Relaxed structures: P-4m2 AlGaAs2(112) [zincblende (110)] on Fd-3m La2Zr2O7(110)

2 cells of AlGaAs2(112) on 1 of La2Zr2O7(110), with [11-1] along [1-10]; the film is strained by −4.6% and −4.8% in the plane and +3.1% along its normal. The learned potential PET-MAD placed the film on the substrate, for up to three pairs of terminations. DFT then relaxed up to 6 Å on each side of the interface, with the rest of the substrate held and the rest of the film rigid, and the same atoms of each slab alone.

The interface (22 Al, 44 As, 22 Ga, 20 La, 70 O and 20 Zr atoms), relaxed in r2SCAN+rVV10:
198
Lattice="7.6252 0 0 0 10.7837 0 0 0 56" pbc="T T F"
O 1.7 8.136 6.837
O 5.925 8.134 6.843
La 3.809 9.623 7.066
Zr 0 9.255 7.163
O 1.493 0.008 7.39
O 6.132 0.007 7.389
O 3.814 0.68 8.711
La 1.927 6.744 8.843
La 5.697 6.744 8.838
O 0 2.134 8.931
O 3.813 5.228 8.921
O 3.81 8.34 8.877
Zr 1.81 1.202 9.006
Zr 5.815 1.199 9.005
O 0 5.549 8.989
O 0.003 8.571 8.996
O 2.254 2.711 10.382
O 5.368 2.712 10.378
O 1.597 10.747 10.529
O 6.027 10.748 10.53
Zr 3.811 4.118 10.689
La 7.624 4.053 10.683
La 3.812 9.314 10.918
Zr 0 9.361 10.909
O 2.242 5.39 11.193
O 5.381 5.387 11.198
O 1.597 8.108 11.171
O 6.028 8.105 11.166
O 3.813 0 12.728
La 1.906 1.348 12.728
La 5.719 1.348 12.728
O 0 2.696 12.728
O 3.813 3.158 12.728
O 0 5.854 12.728
Zr 1.906 6.74 12.728
Zr 5.719 6.74 12.728
O 3.813 7.626 12.728
O 0 10.322 12.728
O 2.233 5.392 14.308
O 5.392 5.392 14.308
O 1.579 8.088 14.308
O 6.046 8.088 14.308
La 0 4.044 14.634
Zr 3.813 4.044 14.634
Zr 0 9.436 14.634
La 3.813 9.436 14.634
O 1.579 0 14.961
O 6.046 0 14.961
O 2.233 2.696 14.961
O 5.392 2.696 14.961
O 3.813 0.462 16.541
Zr 1.906 1.348 16.541
Zr 5.719 1.348 16.541
O 0 2.234 16.541
O 3.813 4.93 16.541
O 0 5.392 16.541
La 1.906 6.74 16.541
La 5.719 6.74 16.541
O 3.813 8.088 16.541
O 0 8.55 16.541
O 1.579 0 18.12
O 6.046 0 18.12
O 2.233 2.696 18.12
O 5.392 2.696 18.12
La 0 4.044 18.447
Zr 3.813 4.044 18.447
Zr 0 9.436 18.447
La 3.813 9.436 18.447
O 2.233 5.392 18.774
O 5.392 5.392 18.774
O 1.579 8.088 18.774
O 6.046 8.088 18.774
O 3.813 0 20.354
La 1.906 1.348 20.354
La 5.719 1.348 20.354
O 0 2.696 20.354
O 3.813 3.158 20.354
O 0 5.854 20.354
Zr 1.906 6.74 20.354
Zr 5.719 6.74 20.354
O 3.813 7.626 20.354
O 0 10.322 20.354
O 6.069 8.156 21.844
O 2.221 5.438 21.948
O 5.355 5.405 21.884
O 1.596 8.095 21.957
La 3.873 9.271 22.18
Zr 0.006 9.369 22.232
Zr 3.81 4.122 22.339
La 7.574 4.109 22.336
O 1.636 10.775 22.529
O 2.199 2.756 22.579
O 5.398 2.752 22.608
O 6.012 10.777 22.554
Zr 1.823 1.303 23.993
Zr 5.803 1.3 24.024
O 7.572 5.571 24.096
O 7.62 2.207 24.163
O 3.793 5.137 24.165
La 1.919 6.677 24.164
O 3.846 8.196 24.241
O 7.619 8.557 24.204
O 3.809 0.903 24.39
La 5.622 6.556 24.637
O 1.53 10.725 25.466
O 6.07 10.742 25.513
Zr 7.612 9.474 25.978
La 3.8 9.76 26.002
O 1.675 8.344 26.642
O 5.92 8.285 26.553
As 3.8 5.97 27.904
As 0.004 5.78 28.02
Al 1.821 7.35 28.103
As 0.015 0.742 28.161
Ga 5.789 7.306 28.215
As 3.824 0.964 28.252
Al 1.84 2.05 28.846
Ga 5.817 2.031 28.869
Al 3.8 5.093 30.166
As 1.916 8.807 30.175
As 5.719 8.856 30.186
Ga 0.005 5.078 30.311
Ga 0.026 10.273 30.316
Al 3.798 10.295 30.263
As 1.91 3.664 30.533
As 5.709 3.677 30.525
As 0.001 0.814 32.369
As 3.825 0.771 32.368
As 3.831 6.244 32.361
As 7.622 6.307 32.407
Ga 1.936 7.692 32.364
Al 5.705 7.716 32.36
Ga 1.932 2.221 32.466
Al 5.707 2.235 32.457
As 5.743 3.545 34.471
As 1.908 3.561 34.46
Al 0.008 4.983 34.462
Ga 3.831 4.962 34.47
As 5.743 8.937 34.471
As 1.908 8.953 34.46
Al 0.008 10.375 34.462
Ga 3.831 10.354 34.47
As 0.017 0.85 36.535
As 3.807 0.865 36.523
Al 1.907 2.287 36.525
Ga 5.73 2.266 36.534
As 0.017 6.241 36.535
As 3.807 6.257 36.523
Al 1.907 7.679 36.525
Ga 5.73 7.658 36.534
As 1.916 3.545 38.598
As 5.706 3.561 38.587
Ga 0.004 4.962 38.597
Al 3.807 4.983 38.588
As 1.916 8.937 38.598
As 5.706 8.953 38.587
Ga 0.004 10.354 38.597
Al 3.807 10.375 38.588
As 3.815 0.85 40.662
As 7.606 0.865 40.65
Ga 1.903 2.266 40.661
Al 5.706 2.287 40.652
As 3.815 6.241 40.662
As 7.606 6.257 40.65
Ga 1.903 7.658 40.661
Al 5.706 7.679 40.652
As 5.715 3.545 42.725
As 1.88 3.561 42.714
Ga 3.803 4.962 42.724
Al 7.605 4.983 42.715
As 5.715 8.937 42.725
As 1.88 8.953 42.714
Ga 3.803 10.354 42.724
Al 7.605 10.375 42.715
Al 1.896 2.268 44.747
Al 1.896 7.659 44.747
As 3.789 0.824 44.81
As 7.624 0.828 44.804
Ga 5.705 2.243 44.753
As 3.789 6.216 44.81
As 7.624 6.22 44.804
Ga 5.705 7.635 44.753
As 5.697 3.545 46.799
As 1.903 3.564 46.791
As 5.697 8.937 46.799
As 1.903 8.956 46.791
Ga 7.603 4.984 46.947
Ga 7.603 10.376 46.947
Al 3.81 4.999 46.963
Al 3.81 10.391 46.963
Ga 1.885 1.84 48.448
Ga 1.885 7.232 48.448
Al 5.717 1.835 48.475
Al 5.717 7.227 48.475
As 3.794 0.647 49.186
As 7.621 0.623 49.194
As 3.794 6.039 49.186
As 7.621 6.015 49.194

The strained slab of P-4m2 AlGaAs2(112) [zincblende (110)] alone (22 Al, 44 As and 22 Ga atoms), relaxed in r2SCAN+rVV10:
88
Lattice="7.6252 0 0 0 10.7837 0 0 0 34.56" pbc="T T F"
As 7.624 0.639 6.659
As 3.816 0.659 6.664
As 7.624 6.031 6.659
As 3.816 6.051 6.664
Al 1.9 1.86 7.382
Ga 5.729 1.862 7.39
Al 1.9 7.252 7.382
Ga 5.729 7.254 7.39
Ga 0.011 5.003 8.912
Al 3.809 5.017 8.897
Ga 0.011 10.395 8.912
Al 3.809 10.409 8.897
As 1.916 3.558 9.066
As 5.717 3.574 9.061
As 1.916 8.95 9.066
As 5.717 8.966 9.061
As 7.623 0.84 11.048
As 7.623 6.232 11.048
As 3.827 0.827 11.052
Ga 1.916 2.259 11.122
Al 5.72 2.278 11.113
As 3.827 6.219 11.052
Ga 1.916 7.651 11.122
Al 5.72 7.67 11.113
As 1.907 3.572 13.146
Al 0.007 4.993 13.148
As 1.907 8.963 13.146
Al 0.007 10.385 13.148
As 5.741 3.556 13.158
Ga 3.829 4.973 13.157
As 5.741 8.948 13.158
Ga 3.829 10.364 13.157
As 0.015 0.86 15.221
As 3.806 0.876 15.21
Al 1.906 2.297 15.212
Ga 5.729 2.277 15.22
As 0.015 6.252 15.221
As 3.806 6.268 15.21
Al 1.906 7.689 15.212
Ga 5.729 7.668 15.22
As 1.915 3.556 17.285
As 5.705 3.572 17.273
Ga 0.003 4.973 17.284
Al 3.805 4.993 17.275
As 1.915 8.948 17.285
As 5.705 8.963 17.273
Ga 0.003 10.364 17.284
Al 3.805 10.385 17.275
As 3.814 0.86 19.349
As 7.605 0.876 19.337
Ga 1.902 2.277 19.348
Al 5.705 2.297 19.339
As 3.814 6.252 19.349
As 7.605 6.268 19.337
Ga 1.902 7.668 19.348
Al 5.705 7.689 19.339
As 1.879 3.572 21.4
As 5.713 3.556 21.412
Ga 3.801 4.973 21.411
Al 7.604 4.993 21.402
As 5.713 8.948 21.412
As 1.879 8.963 21.4
Ga 3.801 10.364 21.411
Al 7.604 10.385 21.402
Al 1.895 2.278 23.433
Ga 5.704 2.254 23.44
Ga 5.704 7.646 23.44
Al 1.895 7.67 23.433
As 3.788 0.835 23.497
As 7.623 0.839 23.491
As 3.788 6.227 23.497
As 7.623 6.231 23.491
As 1.902 3.575 25.477
As 5.696 3.556 25.485
As 5.696 8.948 25.485
As 1.902 8.966 25.477
Al 3.809 5.01 25.649
Ga 7.602 4.995 25.634
Al 3.809 10.402 25.649
Ga 7.602 10.386 25.634
Ga 1.884 1.851 27.135
Ga 1.884 7.243 27.135
Al 5.716 1.846 27.162
Al 5.716 7.237 27.162
As 7.62 0.633 27.88
As 3.792 0.658 27.872
As 3.792 6.05 27.872
As 7.62 6.025 27.88
